Relaxed structures: phosphorene on Cu2WS4

In the stack, the two sheets are strained by up to about 3% to share a cell.

The stack (Cu12P48S24W6), relaxed in r2SCAN+rVV10:
90
Lattice="7.8184 0 0 0.1344 22.7157 0 0 0 22.0015" pbc="T T F"
S 7.826 1.826 7.015
S 3.92 1.96 7.015
S 3.94 5.613 7.017
S 0.035 5.747 7.017
S 0.056 9.399 7.016
S 3.967 9.533 7.016
S 3.987 13.185 7.016
S 0.081 13.319 7.016
S 7.918 16.972 7.016
S 4.012 17.104 7.016
S 4.029 20.758 7.015
S 0.124 20.89 7.015
W 7.817 0 8.298
Cu 1.964 1.896 8.272
Cu 5.874 1.891 8.272
W 3.93 3.786 8.298
Cu 1.988 5.679 8.275
Cu 5.897 5.681 8.27
W 0.045 7.573 8.298
Cu 2.011 9.465 8.273
Cu 5.92 9.467 8.271
W 3.977 11.359 8.299
Cu 5.943 13.249 8.274
Cu 2.034 13.253 8.271
W 0.092 15.145 8.297
Cu 2.055 17.036 8.275
Cu 5.965 17.039 8.27
W 4.02 18.931 8.297
Cu 2.076 20.823 8.27
Cu 5.986 20.824 8.272
S 1.836 0 9.574
S 2.098 3.783 9.584
S 5.769 3.784 9.569
S 1.874 7.572 9.584
S 6.028 7.578 9.576
S 2.138 11.365 9.573
S 5.804 11.356 9.587
S 1.919 15.143 9.588
S 6.076 15.147 9.576
S 2.188 18.931 9.582
S 5.854 18.931 9.578
S 6.128 22.713 9.59
P 5.311 1.47 12.916
P 3.145 1.715 12.909
P 0.107 3.355 12.909
P 5.759 3.614 12.939
P 2.731 5.256 12.913
P 0.562 5.501 12.904
P 5.345 7.132 12.929
P 3.183 7.399 12.922
P 0.145 9.036 12.907
P 5.796 9.281 12.911
P 2.765 10.921 12.922
P 0.596 11.181 12.911
P 5.38 12.826 12.918
P 3.213 13.071 12.906
P 0.174 14.712 12.91
P 5.826 14.972 12.935
P 2.798 16.611 12.909
P 0.628 16.859 12.902
P 5.413 18.491 12.928
P 3.249 18.756 12.924
P 0.212 20.395 12.904
P 5.862 20.641 12.911
P 2.83 22.282 12.918
P 0.66 22.541 12.915
P 0.093 0.515 15.008
P 5.745 0.765 15.004
P 2.709 2.412 14.999
P 0.544 2.66 15
P 5.327 4.303 15.026
P 3.16 4.553 15.005
P 0.127 6.196 14.998
P 5.78 6.446 15.018
P 2.741 8.092 15.01
P 0.577 8.339 15
P 5.36 9.981 15.002
P 3.194 10.235 15.014
P 0.16 11.876 15.001
P 5.814 12.123 15.006
P 2.776 13.769 14.997
P 0.611 14.02 15.002
P 5.392 15.662 15.023
P 3.227 15.911 15.003
P 0.195 17.553 14.997
P 5.848 17.804 15.019
P 2.809 19.447 15.015
P 0.644 19.696 14.997
P 5.428 21.339 15.003
P 3.262 21.59 15.009
